Relaxed surfaces of Pd5VS (P4/mmm)

Miller indices refer to the conventional cell with roughly a = 3.9 Å, c = 6.7 Å. A slab's termination, or an adsorbate's site, needn't be the most stable one. Unless it was free, the lattice is the bulk crystal's, which may come from another functional.

A (001) slab (20 Pd, 4 S and 4 V atoms), relaxed in r2SCAN:
28
Lattice="5.5741 0 0 0 5.5741 0 0 0 28.2588" pbc="T T F"
S 2.787 2.787 7.542
Pd 1.388 1.388 8.846
Pd 4.186 1.388 8.846
Pd 1.388 4.186 8.846
Pd 4.186 4.186 8.846
V 2.787 0 10.644
V 0 2.787 10.644
Pd 0 0 10.694
Pd 2.787 2.787 10.779
Pd 1.396 1.396 12.641
Pd 4.178 1.396 12.641
Pd 1.396 4.178 12.641
Pd 4.178 4.178 12.641
S 0 0 14.048
S 2.787 2.787 14.211
Pd 1.391 1.391 15.618
Pd 4.183 1.391 15.618
Pd 1.391 4.183 15.618
Pd 4.183 4.183 15.618
Pd 0 0 17.48
V 2.787 0 17.614
V 0 2.787 17.615
Pd 2.787 2.787 17.564
Pd 1.399 1.399 19.412
Pd 4.175 1.399 19.412
Pd 1.399 4.175 19.412
Pd 4.175 4.175 19.412
S 0 0 20.717

A (001) slab (20 Pd, 4 S and 4 V atoms), relaxed in r2SCAN with the first 14 atoms held:
28
Lattice="5.5741 0 0 0 5.5741 0 0 0 26.7533" pbc="T T F"
Pd 0 0 10.705
V 2.787 0 10.705
V 0 2.787 10.705
Pd 2.787 2.787 10.705
Pd 1.394 1.394 12.624
Pd 4.181 1.394 12.624
Pd 1.394 4.181 12.624
Pd 4.181 4.181 12.624
S 0 0 14.129
S 2.787 2.787 14.129
Pd 1.394 1.394 15.635
Pd 4.181 1.394 15.635
Pd 1.394 4.181 15.635
Pd 4.181 4.181 15.635
S 0 0 7.463
S 2.787 2.787 7.463
Pd 1.394 1.394 8.799
Pd 4.181 1.394 8.799
Pd 1.394 4.181 8.799
Pd 4.181 4.181 8.799
Pd 0 0 17.527
Pd 2.787 2.787 17.527
V 2.787 0 17.663
V 0 2.787 17.663
Pd 1.394 1.394 19.372
Pd 4.181 1.394 19.372
Pd 1.394 4.181 19.372
Pd 4.181 4.181 19.372
